Relaxed structures: I41/amd Sn(101) on C2/m Ni3Sn4(20-1)

4 cells of Sn(101) on 3 of Ni3Sn4(20-1), with [11-1] along [132]; the film is strained by +3.9% and +3.5% in the plane and −3.1% along its normal. The learned potential PET-MAD placed the film on the substrate, for up to three pairs of terminations. DFT then relaxed up to 6 Å on each side of the interface, with the rest of the substrate held and the rest of the film rigid, and the same atoms of each slab alone.

The interface (Ni27Sn76), relaxed in r2SCAN+rVV10:
103
Lattice="6.0609 6.8793 0 -6.0609 6.8793 0 0 0 38.4" pbc="T T F"
Sn -2.025 2.363 6.924
Sn 2.016 2.363 6.924
Sn -0.005 9.242 6.924
Sn -4.042 4.742 7.14
Sn -0.002 4.742 7.14
Sn 4.039 4.742 7.14
Sn -2.023 6.811 8.497
Sn 2.017 6.811 8.497
Sn -0.003 13.69 8.497
Ni -2.019 4.158 8.904
Ni 2.021 4.158 8.904
Ni 0.001 11.037 8.904
Ni -4.04 8.269 9.261
Ni 0 8.269 9.261
Ni 4.041 8.269 9.261
Ni -4.04 5.6 9.755
Ni 0.001 5.6 9.755
Ni 4.041 5.6 9.755
Sn 0.001 2.888 9.889
Sn -2.02 9.768 9.889
Sn 2.021 9.768 9.889
Sn -2.02 5.071 11.35
Sn 2.021 5.071 11.35
Sn 0 11.951 11.35
Sn -4.041 7.398 11.619
Sn -0.001 7.398 11.619
Sn 4.04 7.398 11.619
Sn 0 2.696 12.925
Sn -2.02 9.575 12.925
Sn 2.02 9.575 12.925
Ni -2.02 6.855 13.257
Ni 2.02 6.855 13.257
Ni 0 13.734 13.257
Ni -2.02 4.15 13.674
Ni 2.02 4.15 13.674
Ni 0 11.029 13.674
Ni -4.04 8.304 14.064
Ni 0.001 8.297 14.084
Ni 4.04 8.297 14.084
Sn -4.04 5.594 14.426
Sn 0 5.597 14.437
Sn 4.041 5.597 14.436
Sn 0.01 0.904 15.735
Sn -2.029 7.784 15.735
Sn 2.021 7.769 15.749
Sn -2.025 3.206 16.008
Sn 2.021 3.213 15.998
Sn 0.007 10.085 16.007
Sn -4.039 5.395 17.363
Sn -0.017 5.404 17.386
Sn 4.06 5.404 17.384
Ni -0.008 2.666 17.658
Ni -2.011 9.546 17.659
Ni 2.022 9.534 17.681
Ni 2.022 6.85 18.113
Ni -6.035 6.874 18.091
Ni -2.044 6.874 18.091
Ni 2.022 4.155 18.417
Ni -2.019 4.134 18.468
Ni 0.003 11.013 18.467
Sn -0.008 8.288 18.864
Sn 4.051 8.287 18.867
Sn -4.04 8.373 18.915
Sn -0.022 3.699 20.178
Sn 2.024 10.43 20.188
Sn -1.992 10.579 20.178
Sn -2.263 5.921 20.404
Sn 0.249 12.799 20.402
Sn 2.024 5.894 20.462
Sn -0.3 8.41 21.839
Sn 4.373 8.418 21.841
Sn -4.021 8.948 22.034
Sn 2.035 9.617 23.14
Sn -1.175 5.87 23.19
Sn -0.816 12.753 23.191
Sn 2.037 6.514 23.458
Sn -0.138 3.089 23.884
Sn -4.025 6.518 23.871
Sn -1.841 9.965 23.886
Sn 2.04 4.205 25.867
Sn -0.991 7.644 25.867
Sn 5.07 7.644 25.867
Sn 2.04 11.084 25.867
Sn -0.992 4.578 26.423
Sn -4.022 8.018 26.423
Sn 2.038 8.018 26.423
Sn -0.992 11.457 26.423
Sn -0.992 2.459 28.684
Sn -4.022 5.899 28.684
Sn 2.039 5.899 28.684
Sn -0.992 9.339 28.684
Sn 2.04 2.761 29.072
Sn -0.991 6.201 29.072
Sn 5.071 6.201 29.072
Sn 2.04 9.64 29.072
Sn -0.985 4.086 31.305
Sn -4.016 7.526 31.305
Sn 2.045 7.526 31.305
Sn -0.985 10.966 31.305
Sn 2.043 4.543 31.567
Sn -0.987 7.983 31.567
Sn 5.074 7.983 31.567
Sn 2.043 11.423 31.567

The strained slab of I41/amd Sn(101) alone (Sn40), relaxed in r2SCAN+rVV10:
40
Lattice="6.0609 6.8793 0 -6.0609 6.8793 0 0 0 24" pbc="T T F"
Sn -0.998 4.384 6.537
Sn -4.028 7.824 6.537
Sn 2.033 7.824 6.537
Sn -0.998 11.263 6.537
Sn -0.998 1.464 6.824
Sn -4.028 4.904 6.824
Sn 2.033 4.904 6.824
Sn -0.997 8.344 6.824
Sn 2.037 2.752 9.004
Sn -0.994 6.192 9.004
Sn 5.067 6.192 9.004
Sn 2.037 9.632 9.004
Sn -0.993 3.039 9.546
Sn -4.023 6.478 9.546
Sn 2.038 6.479 9.546
Sn -0.993 9.918 9.546
Sn 2.044 4.247 11.713
Sn -0.987 7.687 11.713
Sn 5.074 7.687 11.713
Sn 2.044 11.127 11.713
Sn -0.988 4.621 12.269
Sn -4.018 8.06 12.269
Sn 2.043 8.06 12.269
Sn -0.988 11.5 12.269
Sn -0.988 2.502 14.53
Sn -4.018 5.942 14.53
Sn 2.043 5.942 14.53
Sn -0.988 9.382 14.53
Sn 2.044 2.804 14.917
Sn -0.986 6.244 14.917
Sn 5.075 6.244 14.917
Sn 2.044 9.683 14.917
Sn -0.981 4.129 17.151
Sn -4.011 7.569 17.151
Sn 2.049 7.569 17.151
Sn -0.981 11.008 17.151
Sn -0.983 1.147 17.413
Sn -4.013 4.586 17.413
Sn 2.047 4.586 17.413
Sn -0.983 8.026 17.413

The interface (Ni27Sn76), relaxed in r2SCAN+rVV10:
103
Lattice="6.0609 6.8793 0 -6.0609 6.8793 0 0 0 38.4" pbc="T T F"
Sn 0.001 4.444 6.513
Sn -2.019 11.323 6.513
Sn 2.022 11.323 6.513
Sn -2.02 6.759 7.73
Sn 2.02 6.759 7.73
Sn 0 13.638 7.73
Ni -2.019 4.13 8.162
Ni 2.021 4.13 8.162
Ni 0.001 11.009 8.162
Ni -4.04 8.264 8.441
Ni 0.001 8.264 8.441
Ni 4.042 8.264 8.441
Ni -4.04 5.607 8.981
Ni 0.001 5.607 8.981
Ni 4.041 5.607 8.981
Sn 0.001 2.829 9.117
Sn -2.019 9.708 9.117
Sn 2.021 9.708 9.117
Sn -2.02 5.059 10.565
Sn 2.021 5.059 10.565
Sn 0.001 11.938 10.565
Sn -4.041 7.389 10.814
Sn 0 7.389 10.814
Sn 4.04 7.389 10.814
Sn 0 2.696 12.132
Sn -2.02 9.575 12.132
Sn 2.02 9.575 12.132
Ni -2.02 6.855 12.465
Ni 2.02 6.855 12.465
Ni 0 13.734 12.465
Ni -2.02 4.15 12.882
Ni 2.02 4.15 12.882
Ni 0 11.029 12.882
Ni -4.041 8.324 13.298
Ni 0 8.324 13.298
Ni 4.041 8.324 13.298
Sn -4.041 5.603 13.631
Sn 0 5.603 13.631
Sn 4.041 5.603 13.631
Sn -0.008 0.922 14.958
Sn -2.019 7.78 14.951
Sn 2.021 7.805 14.959
Sn -2.03 3.233 15.227
Sn 2.006 3.244 15.218
Sn 0.01 10.123 15.221
Sn -4.045 5.424 16.562
Sn -0.008 5.427 16.556
Sn 4.029 5.444 16.581
Ni -2.016 9.569 16.792
Ni -0.034 2.698 16.888
Ni 2.03 9.585 16.903
Ni 2.018 6.883 17.319
Ni 6.045 6.887 17.326
Ni -2.02 6.89 17.35
Ni -2.025 4.192 17.674
Ni 2.019 4.181 17.683
Ni -0.025 11.072 17.689
Sn -4.056 8.352 17.983
Sn 0.015 8.354 18.031
Sn 4.025 8.33 18.115
Sn -2.04 10.485 19.256
Sn 0.045 3.672 19.4
Sn 1.955 10.591 19.427
Sn -2.006 5.867 19.697
Sn 1.809 6.011 19.703
Sn 0.152 12.912 19.718
Sn 3.891 8.526 21.146
Sn -2.201 8.346 21.3
Sn 0.821 8.568 21.405
Sn 0.885 1.734 21.502
Sn 3.995 5.5 21.614
Sn -2.182 3.378 23.575
Sn -5.209 6.535 23.727
Sn 0.828 6.572 23.689
Sn -2.187 10.238 23.698
Sn 0.832 3.589 23.929
Sn 0.868 10.417 23.874
Sn -2.191 7.061 24.173
Sn 3.854 7.18 24.192
Sn 0.839 1.472 26.265
Sn -2.192 4.912 26.265
Sn 3.869 4.912 26.265
Sn 0.839 8.351 26.265
Sn 0.837 5.285 26.821
Sn -2.193 8.725 26.821
Sn 3.868 8.725 26.821
Sn 0.837 12.164 26.821
Sn 0.838 3.167 29.083
Sn -2.193 6.606 29.083
Sn 3.868 6.606 29.083
Sn 0.838 10.046 29.083
Sn -2.192 3.468 29.47
Sn -5.222 6.908 29.47
Sn 0.839 6.908 29.47
Sn -2.192 10.348 29.47
Sn 0.844 4.794 31.704
Sn -2.187 8.233 31.704
Sn 3.874 8.233 31.704
Sn 0.844 11.673 31.704
Sn 0.842 1.811 31.966
Sn -2.188 5.251 31.966
Sn 3.872 5.251 31.966
Sn 0.842 8.69 31.966

The interface (Ni27Sn76), relaxed in r2SCAN+rVV10:
103
Lattice="6.0609 6.8793 0 -6.0609 6.8793 0 0 0 38.4" pbc="T T F"
Sn -2.022 3.965 6.658
Sn 2.018 3.965 6.658
Sn -0.002 10.845 6.658
Ni -4.042 8.301 7.2
Ni -0.002 8.301 7.2
Ni 4.039 8.301 7.2
Ni -4.043 5.493 7.313
Ni -0.002 5.493 7.313
Ni 4.038 5.493 7.313
Sn -0.001 0.121 7.782
Ni -0.002 2.889 7.839
Sn -2.022 7 7.782
Sn 2.019 7 7.782
Ni -2.023 9.768 7.839
Ni 2.018 9.768 7.839
Sn -2.022 2.338 9.483
Sn 2.019 2.338 9.483
Sn -0.002 9.218 9.483
Sn -4.041 4.696 9.689
Sn -0.001 4.696 9.689
Sn 4.04 4.696 9.689
Sn -2.021 6.846 10.926
Sn 2.02 6.846 10.926
Sn -0.001 13.726 10.926
Ni -2.02 4.125 11.346
Ni 2.02 4.125 11.346
Ni 0 11.004 11.346
Ni -4.041 8.3 11.762
Ni 0 8.3 11.762
Ni 4.041 8.3 11.762
Ni -4.041 5.595 12.179
Ni 0 5.595 12.179
Ni 4.041 5.595 12.179
Sn 0 2.874 12.512
Sn -2.02 9.753 12.512
Sn 2.02 9.753 12.512
Sn -2.016 5.075 13.808
Sn 2.02 5.096 13.796
Sn -0.004 11.954 13.807
Sn -4.04 7.368 14.092
Sn 0.008 7.39 14.116
Sn 4.034 7.39 14.116
Sn -0.013 2.678 15.447
Sn -2.007 9.557 15.447
Sn 2.022 9.557 15.484
Ni -2.01 6.829 15.71
Ni 2.021 6.833 15.739
Ni -0.008 13.708 15.71
Ni 2.02 4.178 16.138
Ni -2.026 4.158 16.182
Ni 0.008 11.037 16.18
Ni -4.04 8.296 16.519
Ni 0.008 8.33 16.638
Ni 4.035 8.329 16.639
Sn -4.039 5.608 16.933
Sn -0.006 5.619 16.961
Sn 4.047 5.618 16.956
Sn 0.02 0.86 18.23
Sn -2.038 7.742 18.231
Sn 2.022 7.79 18.273
Sn 2.021 3.21 18.423
Sn -1.815 3.303 18.57
Sn -0.202 10.185 18.568
Sn -1.098 6.069 20.499
Sn 5.165 6.073 20.51
Sn 2.036 6.034 20.74
Sn 2.027 9.648 20.808
Sn -4.027 5.71 21.178
Sn -0.907 2.171 21.346
Sn 2.033 2.972 21.313
Sn -1.091 9.045 21.345
Sn 2.036 7.697 23.284
Sn -0.999 4.404 23.433
Sn -0.993 11.28 23.432
Sn -4.027 7.622 23.475
Sn -0.964 7.461 24.015
Sn 5.035 7.461 24.015
Sn 2.034 10.932 23.96
Sn 2.034 4.084 24.117
Sn -0.995 2.864 26.143
Sn -4.025 6.303 26.143
Sn 2.036 6.303 26.143
Sn -0.995 9.743 26.143
Sn 2.034 2.49 26.699
Sn -0.996 5.93 26.699
Sn 5.065 5.93 26.699
Sn 2.034 9.37 26.699
Sn -0.996 1.169 28.961
Sn -4.026 4.609 28.961
Sn 2.035 4.609 28.961
Sn -0.996 8.048 28.961
Sn -0.994 4.307 29.348
Sn -4.025 7.747 29.348
Sn 2.036 7.747 29.348
Sn -0.995 11.187 29.348
Sn 2.041 2.982 31.582
Sn -0.989 6.421 31.582
Sn 5.072 6.421 31.582
Sn 2.041 9.861 31.582
Sn -0.991 2.525 31.844
Sn -4.022 5.965 31.844
Sn 2.039 5.965 31.844
Sn -0.991 9.404 31.844
